Relaxed structures from a DFT study of Al(CH3)2Cl2 adsorbed on Al-terminated Al3Ti(110)

They can include metastable forms and reference structures, such as a clean host or a free molecule. Learned potentials proposed many of the starting structures, and made any amorphous part.

A slab (Al67C2Cl2H6Ti18), relaxed in rev-vdW-DF2 with the first 48 atoms held:
95
Lattice="10.842 0 0 -2.7105 12.9145 0 0 0 27.5" pbc="T T F"
Al 1.355 2.152 6
Al 4.066 2.152 6
Al 6.776 2.152 6
Al 9.487 2.152 6
Al -1.355 6.457 6
Al 1.355 6.457 6
Al 4.066 6.457 6
Al 6.776 6.457 6
Al -1.355 10.762 6
Al 1.355 10.762 6
Al 4.066 10.762 6
Al 6.776 10.762 6
Al 0 0 7.355
Ti 2.711 0 7.355
Al 5.421 0 7.355
Ti 8.132 0 7.355
Ti 0 4.305 7.355
Al 2.71 4.305 7.355
Ti 5.421 4.305 7.355
Al 8.132 4.305 7.355
Al 0 8.61 7.355
Ti 2.711 8.61 7.355
Al 5.421 8.61 7.355
Ti 8.131 8.61 7.355
Al 1.355 2.152 8.71
Al 4.066 2.152 8.71
Al 6.776 2.152 8.71
Al 9.487 2.152 8.71
Al -1.355 6.457 8.71
Al 1.355 6.457 8.71
Al 4.066 6.457 8.71
Al 6.776 6.457 8.71
Al -1.355 10.762 8.71
Al 1.355 10.762 8.71
Al 4.066 10.762 8.71
Al 6.776 10.762 8.71
Ti 0 0 10.066
Al 2.711 0 10.066
Ti 5.421 0 10.066
Al 8.132 0 10.066
Al 0 4.305 10.066
Ti 2.71 4.305 10.066
Al 5.421 4.305 10.066
Ti 8.132 4.305 10.066
Ti 0 8.61 10.066
Al 2.711 8.61 10.066
Ti 5.421 8.61 10.066
Al 8.131 8.61 10.066
Al 1.354 2.154 11.409
Al 4.067 2.153 11.408
Al 6.775 2.153 11.408
Al 9.488 2.154 11.411
Al 1.359 6.451 11.412
Al 4.069 6.458 11.374
Al 6.772 6.458 11.375
Al 9.482 6.452 11.413
Al -1.356 10.76 11.408
Al 1.355 10.76 11.408
Al 4.062 10.765 11.411
Al 6.779 10.766 11.41
Ti 2.71 0 12.785
Ti 8.131 0.007 12.788
Ti -0.001 4.309 12.758
Ti 5.42 4.308 12.765
Ti 2.714 8.601 12.769
Ti 8.127 8.601 12.768
Al 5.42 8.64 12.947
Al -0.001 0.007 12.973
Al 5.421 0.001 12.967
Al 2.705 4.325 12.963
Al 8.135 4.323 12.963
Al -0.001 8.556 13.037
Al 4.086 6.476 14.001
Al 6.754 6.476 14.001
Al 1.35 2.171 14.063
Al 4.064 2.156 14.064
Al 6.775 2.159 14.063
Al 9.492 2.173 14.065
Al -1.359 10.755 14.057
Al 1.357 10.754 14.057
Al 4.06 10.758 14.068
Al 6.781 10.759 14.067
Al 1.372 6.425 14.182
Al 9.468 6.426 14.18
H 0.013 9.165 16.286
Cl 1.725 6.123 16.568
Cl 9.112 6.137 16.569
C 0.011 8.993 17.376
Al 0.001 7.076 17.767
H -0.876 9.501 17.788
H 0.903 9.491 17.79
H -0.011 5.142 19.465
C -0.003 6.241 19.531
H -0.886 6.545 20.114
H 0.887 6.532 20.111

A slab (Al67C2Cl2H6Ti18), relaxed in rev-vdW-DF2 with the first 48 atoms held:
95
Lattice="10.842 0 0 -2.7105 12.9145 0 0 0 27.5" pbc="T T F"
Al 1.355 2.152 6
Al 4.066 2.152 6
Al 6.776 2.152 6
Al 9.487 2.152 6
Al -1.355 6.457 6
Al 1.355 6.457 6
Al 4.066 6.457 6
Al 6.776 6.457 6
Al -1.355 10.762 6
Al 1.355 10.762 6
Al 4.066 10.762 6
Al 6.776 10.762 6
Al 0 0 7.355
Ti 2.711 0 7.355
Al 5.421 0 7.355
Ti 8.132 0 7.355
Ti 0 4.305 7.355
Al 2.71 4.305 7.355
Ti 5.421 4.305 7.355
Al 8.132 4.305 7.355
Al 0 8.61 7.355
Ti 2.711 8.61 7.355
Al 5.421 8.61 7.355
Ti 8.131 8.61 7.355
Al 1.355 2.152 8.71
Al 4.066 2.152 8.71
Al 6.776 2.152 8.71
Al 9.487 2.152 8.71
Al -1.355 6.457 8.71
Al 1.355 6.457 8.71
Al 4.066 6.457 8.71
Al 6.776 6.457 8.71
Al -1.355 10.762 8.71
Al 1.355 10.762 8.71
Al 4.066 10.762 8.71
Al 6.776 10.762 8.71
Ti 0 0 10.066
Al 2.711 0 10.066
Ti 5.421 0 10.066
Al 8.132 0 10.066
Al 0 4.305 10.066
Ti 2.71 4.305 10.066
Al 5.421 4.305 10.066
Ti 8.132 4.305 10.066
Ti 0 8.61 10.066
Al 2.711 8.61 10.066
Ti 5.421 8.61 10.066
Al 8.131 8.61 10.066
Al 1.352 2.151 11.374
Al 4.061 2.158 11.412
Al 6.781 2.158 11.413
Al 9.49 2.151 11.375
Al -1.354 6.457 11.408
Al 1.354 6.457 11.408
Al 4.067 6.456 11.409
Al 6.775 6.456 11.411
Al -1.352 10.759 11.411
Al 1.355 10.765 11.408
Al 4.066 10.764 11.408
Al 6.773 10.758 11.41
Ti 2.706 0.009 12.769
Ti 8.136 0.009 12.768
Ti 0 4.302 12.765
Ti 5.421 4.301 12.758
Ti 2.71 8.61 12.785
Ti 8.131 8.603 12.788
Al 8.131 12.884 12.947
Al 5.421 0.054 13.037
Al 2.715 4.285 12.963
Al 8.127 4.287 12.963
Al -0.001 8.609 12.968
Al 5.421 8.603 12.973
Al 1.333 2.134 14
Al 9.507 2.134 14.001
Al 4.07 6.44 14.063
Al 6.77 6.437 14.065
Al 1.356 6.454 14.063
Al 9.487 6.451 14.063
Al -1.351 10.767 14.068
Al 1.352 10.771 14.057
Al 4.069 10.77 14.058
Al 6.77 10.765 14.067
Al 4.047 2.185 14.181
Al 6.793 2.185 14.18
H 2.709 12.359 16.294
Cl 3.691 2.484 16.568
Cl 7.146 2.48 16.568
C 2.705 12.535 17.384
Al 5.417 1.539 17.768
H 1.813 12.036 17.796
H 3.593 12.034 17.802
C 5.417 2.381 19.529
H 5.417 3.479 19.459
H 4.53 2.086 20.112
H 6.303 2.085 20.112

A slab (Al67C2Cl2H6Ti18), relaxed in rev-vdW-DF2 with the first 48 atoms held:
95
Lattice="10.842 0 0 -2.7105 12.9145 0 0 0 27.5" pbc="T T F"
Al 1.355 2.152 6
Al 4.066 2.152 6
Al 6.776 2.152 6
Al 9.487 2.152 6
Al -1.355 6.457 6
Al 1.355 6.457 6
Al 4.066 6.457 6
Al 6.776 6.457 6
Al -1.355 10.762 6
Al 1.355 10.762 6
Al 4.066 10.762 6
Al 6.776 10.762 6
Al 0 0 7.355
Ti 2.711 0 7.355
Al 5.421 0 7.355
Ti 8.132 0 7.355
Ti 0 4.305 7.355
Al 2.71 4.305 7.355
Ti 5.421 4.305 7.355
Al 8.132 4.305 7.355
Al 0 8.61 7.355
Ti 2.711 8.61 7.355
Al 5.421 8.61 7.355
Ti 8.131 8.61 7.355
Al 1.355 2.152 8.71
Al 4.066 2.152 8.71
Al 6.776 2.152 8.71
Al 9.487 2.152 8.71
Al -1.355 6.457 8.71
Al 1.355 6.457 8.71
Al 4.066 6.457 8.71
Al 6.776 6.457 8.71
Al -1.355 10.762 8.71
Al 1.355 10.762 8.71
Al 4.066 10.762 8.71
Al 6.776 10.762 8.71
Ti 0 0 10.066
Al 2.711 0 10.066
Ti 5.421 0 10.066
Al 8.132 0 10.066
Al 0 4.305 10.066
Ti 2.71 4.305 10.066
Al 5.421 4.305 10.066
Ti 8.132 4.305 10.066
Ti 0 8.61 10.066
Al 2.711 8.61 10.066
Ti 5.421 8.61 10.066
Al 8.131 8.61 10.066
Al 1.358 2.156 11.413
Al 4.069 2.152 11.374
Al 6.773 2.153 11.374
Al 9.484 2.157 11.412
Al -1.355 6.455 11.405
Al 1.355 6.456 11.407
Al 4.067 6.458 11.409
Al 6.775 6.458 11.409
Al -1.355 10.766 11.411
Al 1.352 10.759 11.409
Al 4.069 10.76 11.409
Al 6.776 10.766 11.41
Ti 2.717 0.01 12.761
Ti 8.125 0.01 12.763
Ti 0 4.295 12.771
Ti 5.421 4.305 12.766
Ti 2.711 8.607 12.786
Ti 8.131 8.615 12.786
Al 2.711 12.889 12.946
Al 0 0.057 13.011
Al 2.705 4.287 12.98
Al 8.137 4.287 12.979
Al 0 8.614 12.974
Al 5.421 8.615 12.969
Al 4.088 2.14 14
Al 6.753 2.14 14
Al 1.351 6.449 14.055
Al -1.352 6.451 14.053
Al 4.067 6.456 14.063
Al 6.777 6.459 14.064
Al -1.352 10.781 14.064
Al 1.35 10.771 14.066
Al 4.071 10.771 14.066
Al 6.774 10.781 14.062
Al 1.373 2.169 14.182
Al 9.469 2.17 14.184
H 0.008 5.127 16.512
Cl 1.726 2.036 16.573
Cl 9.113 2.052 16.574
C 0.011 4.867 17.584
Al 0.003 2.928 17.826
H -0.873 5.338 18.042
H 0.904 5.33 18.035
H -0.004 0.876 19.38
C 0 1.967 19.525
H 0.888 2.219 20.127
H 9.957 2.226 20.128

A slab (Al67C2Cl2H6Ti18), relaxed in rev-vdW-DF2 with the first 48 atoms held:
95
Lattice="10.842 0 0 -2.7105 12.9145 0 0 0 27.5" pbc="T T F"
Al 1.355 2.152 6
Al 4.066 2.152 6
Al 6.776 2.152 6
Al 9.487 2.152 6
Al -1.355 6.457 6
Al 1.355 6.457 6
Al 4.066 6.457 6
Al 6.776 6.457 6
Al -1.355 10.762 6
Al 1.355 10.762 6
Al 4.066 10.762 6
Al 6.776 10.762 6
Al 0 0 7.355
Ti 2.711 0 7.355
Al 5.421 0 7.355
Ti 8.132 0 7.355
Ti 0 4.305 7.355
Al 2.71 4.305 7.355
Ti 5.421 4.305 7.355
Al 8.132 4.305 7.355
Al 0 8.61 7.355
Ti 2.711 8.61 7.355
Al 5.421 8.61 7.355
Ti 8.131 8.61 7.355
Al 1.355 2.152 8.71
Al 4.066 2.152 8.71
Al 6.776 2.152 8.71
Al 9.487 2.152 8.71
Al -1.355 6.457 8.71
Al 1.355 6.457 8.71
Al 4.066 6.457 8.71
Al 6.776 6.457 8.71
Al -1.355 10.762 8.71
Al 1.355 10.762 8.71
Al 4.066 10.762 8.71
Al 6.776 10.762 8.71
Ti 0 0 10.066
Al 2.711 0 10.066
Ti 5.421 0 10.066
Al 8.132 0 10.066
Al 0 4.305 10.066
Ti 2.71 4.305 10.066
Al 5.421 4.305 10.066
Ti 8.132 4.305 10.066
Ti 0 8.61 10.066
Al 2.711 8.61 10.066
Ti 5.421 8.61 10.066
Al 8.131 8.61 10.066
Al 1.352 2.148 11.413
Al 4.069 2.148 11.413
Al 6.78 2.152 11.374
Al 9.483 2.152 11.374
Al -1.352 6.46 11.409
Al 1.355 6.454 11.411
Al 4.066 6.453 11.41
Al 6.773 6.46 11.409
Al -1.355 10.764 11.406
Al 1.355 10.764 11.405
Al 4.067 10.761 11.409
Al 6.775 10.762 11.409
Ti 2.71 0.01 12.771
Ti 8.132 0 12.766
Ti -0.007 4.295 12.762
Ti 5.427 4.295 12.763
Ti 2.711 8.605 12.786
Ti 8.131 8.612 12.786
Al 8.131 4.33 12.946
Al 0.005 0.018 12.98
Al 5.416 0.018 12.978
Al 2.71 4.248 13.012
Al 0 8.606 12.975
Al 5.42 8.605 12.97
Al 6.798 2.165 14
Al 9.463 2.165 14
Al -1.351 6.449 14.066
Al 1.352 6.438 14.064
Al 4.068 6.438 14.062
Al 6.771 6.449 14.066
Al -1.351 10.771 14.055
Al 1.352 10.769 14.054
Al 4.065 10.761 14.064
Al 6.775 10.763 14.063
Al 1.337 2.135 14.183
Al 4.083 2.133 14.184
H -0.037 12.076 16.519
Cl 4.439 2.235 16.576
Cl 0.983 2.267 16.575
C -0.028 12.341 17.589
Al 2.702 1.366 17.827
H 0.859 11.868 18.041
H -0.918 11.886 18.053
H 2.725 3.416 19.386
C 2.712 2.325 19.528
H 1.821 2.079 20.129
H 3.594 2.057 20.13

A slab (Al67C2Cl2H6Ti18), relaxed in rev-vdW-DF2 with the first 48 atoms held:
95
Lattice="10.842 0 0 -2.7105 12.9145 0 0 0 27.5" pbc="T T F"
Al 1.355 2.152 6
Al 4.066 2.152 6
Al 6.776 2.152 6
Al 9.487 2.152 6
Al -1.355 6.457 6
Al 1.355 6.457 6
Al 4.066 6.457 6
Al 6.776 6.457 6
Al -1.355 10.762 6
Al 1.355 10.762 6
Al 4.066 10.762 6
Al 6.776 10.762 6
Al 0 0 7.355
Ti 2.711 0 7.355
Al 5.421 0 7.355
Ti 8.132 0 7.355
Ti 0 4.305 7.355
Al 2.71 4.305 7.355
Ti 5.421 4.305 7.355
Al 8.132 4.305 7.355
Al 0 8.61 7.355
Ti 2.711 8.61 7.355
Al 5.421 8.61 7.355
Ti 8.131 8.61 7.355
Al 1.355 2.152 8.71
Al 4.066 2.152 8.71
Al 6.776 2.152 8.71
Al 9.487 2.152 8.71
Al -1.355 6.457 8.71
Al 1.355 6.457 8.71
Al 4.066 6.457 8.71
Al 6.776 6.457 8.71
Al -1.355 10.762 8.71
Al 1.355 10.762 8.71
Al 4.066 10.762 8.71
Al 6.776 10.762 8.71
Ti 0 0 10.066
Al 2.711 0 10.066
Ti 5.421 0 10.066
Al 8.132 0 10.066
Al 0 4.305 10.066
Ti 2.71 4.305 10.066
Al 5.421 4.305 10.066
Ti 8.132 4.305 10.066
Ti 0 8.61 10.066
Al 2.711 8.61 10.066
Ti 5.421 8.61 10.066
Al 8.131 8.61 10.066
Al 6.779 2.149 11.4
Al 1.353 2.156 11.4
Al 4.066 2.152 11.393
Al 9.487 2.152 11.407
Al 1.363 6.448 11.415
Al 4.058 6.445 11.418
Al -1.351 6.457 11.417
Al 6.775 6.455 11.411
Al -1.354 10.764 11.411
Al 1.363 10.774 11.418
Al 4.058 10.771 11.415
Al 6.772 10.762 11.417
Ti 2.696 0.022 12.763
Ti 8.139 0.004 12.765
Ti -0.008 4.301 12.765
Ti 5.435 4.283 12.763
Ti 2.71 8.61 12.832
Ti 8.131 8.61 12.785
Al 2.712 4.313 12.874
Al 2.708 12.906 12.874
Al 10.839 0.007 12.967
Al 8.135 4.298 12.967
Al -0.004 8.615 13.005
Al 5.424 8.604 13.005
Al 6.777 2.135 14.053
Al 1.354 2.17 14.053
Al 4.065 2.152 14.052
Al 9.486 2.152 14.059
Al 1.34 6.434 14.126
Al 4.096 6.413 14.134
Al 6.789 6.44 14.064
Al 9.483 6.447 14.074
Al -1.368 10.78 14.064
Al 1.325 10.806 14.134
Al 4.081 10.785 14.126
Al 6.779 10.772 14.074
Al 2.709 8.609 15.777
Cl 2.809 5.75 16.077
Cl 2.611 11.47 16.077
H 5.247 8.098 16.392
H 0.171 9.117 16.392
C 1.031 8.607 16.858
C 4.388 8.61 16.857
H 0.707 7.585 17.113
H 4.715 9.632 17.11
H 4.169 8.091 17.806
H 1.249 9.129 17.805
